Relaxed crystal structures

Ca3Ni7B2 (R-3m), relaxed in PBE:
{"group": "R-3m", "cell": {"a": 5.147, "c": 21.331}, "sites": [["Ca", "3a", 0, 0, 0], ["Ca", "6c", 0, 0, 0.1449], ["Ni", "3b", 0, 0, 0.5], ["Ni", "18h", 0.1629, 0.8371, 0.3978], ["B", "6c", 0, 0, 0.3308]]}

Ni3Si5B (P3m1), relaxed in PBE:
{"group": "P3m1", "cell": {"a": 3.758, "c": 9.162}, "sites": [["Ni", "1a", 0, 0, 0], ["Ni", "1c", "2/3", "1/3", 0.3196], ["Ni", "1b", "1/3", "2/3", 0.6631], ["B", "1c", "2/3", "1/3", 0.0763], ["Si", "1a", 0, 0, 0.2379], ["Si", "1b", "1/3", "2/3", 0.4065], ["Si", "1c", "2/3", "1/3", 0.5769], ["Si", "1a", 0, 0, 0.7508], ["Si", "1b", "1/3", "2/3", 0.9293]]}

NbNiB2 (Pnma), relaxed in PBE:
{"group": "Pnma", "cell": {"a": 5.657, "b": 3.1, "c": 9.213}, "sites": [["Nb", "4c", 0.0201, 0.75, 0.2222], ["Ni", "4c", 0.3173, 0.75, 0.9671], ["B", "4c", 0.0621, 0.25, 0.0268], ["B", "4c", 0.3257, 0.25, 0.1276]]}

NbNiB2 (Pnma), no spin, relaxed in PBE:
{"group": "Pnma", "cell": {"a": 6.25, "b": 3.164, "c": 8.088}, "sites": [["Nb", "4c", 0.3169, 0.75, 0.0434], ["Ni", "4c", -0.0207, 0.75, 0.777], ["B", "4c", 0.0572, 0.25, 0.9611], ["B", "4c", 0.2988, 0.25, 0.8327]]}

NiBe2B (Fm-3m), relaxed in PBE:
{"group": "Fm-3m", "cell": {"a": 4.991}, "sites": [["Ni", "4a", 0, 0, 0], ["B", "4b", 0.5, 0.5, 0.5], ["Be", "8c", 0.25, 0.25, 0.25]]}

BeB (Pm-3m), no spin, relaxed in PBE:
{"group": "Pm-3m", "cell": {"a": 2.398}, "sites": [["Be", "1a", 0, 0, 0], ["B", "1b", 0.5, 0.5, 0.5]]}

YNiB (P63/mmc), relaxed in PBE:
{"group": "P6_3/mmc", "cell": {"a": 3.594, "c": 7.962}, "sites": [["Y", "2a", 0, 0, 0], ["Ni", "2c", "1/3", "2/3", 0.25], ["B", "2d", "1/3", "2/3", 0.75]]}

NbNiB (F-43m), relaxed in PBE:
{"group": "F-43m", "cell": {"a": 5.274}, "sites": [["Nb", "4a", 0, 0, 0], ["Ni", "4b", 0.5, 0.5, 0.5], ["B", "4c", 0.25, 0.25, 0.25]]}

HfNiB (F-43m), relaxed in PBE:
{"group": "F-43m", "cell": {"a": 5.423}, "sites": [["Hf", "4a", 0, 0, 0], ["Ni", "4b", 0.5, 0.5, 0.5], ["B", "4c", 0.25, 0.25, 0.25]]}

Ni4Si7B2 (P-42m), relaxed in PBE:
{"group": "P-42m", "cell": {"a": 5.386, "c": 5.684}, "sites": [["Ni", "4n", 0.2509, 0.2509, 0.2573], ["B", "2g", 0, 0, 0.1376], ["Si", "1c", 0, 0, 0.5], ["Si", "1d", 0.5, 0.5, 0], ["Si", "1b", 0.5, 0.5, 0.5], ["Si", "2e", 0.5, 0, 0], ["Si", "2f", 0.5, 0, 0.5]]}

Mo3NiB3 (Cmcm), relaxed in PBE:
{"group": "Cmcm", "cell": {"a": 3.19, "b": 8.447, "c": 10.775}, "sites": [["Ni", "4a", 0, 0, 0], ["Mo", "8f", 0, 0.2869, 0.1088], ["Mo", "4c", 0, 0.0008, 0.25], ["B", "8f", 0, 0.5884, 0.1045], ["B", "4c", 0, 0.7065, 0.25]]}
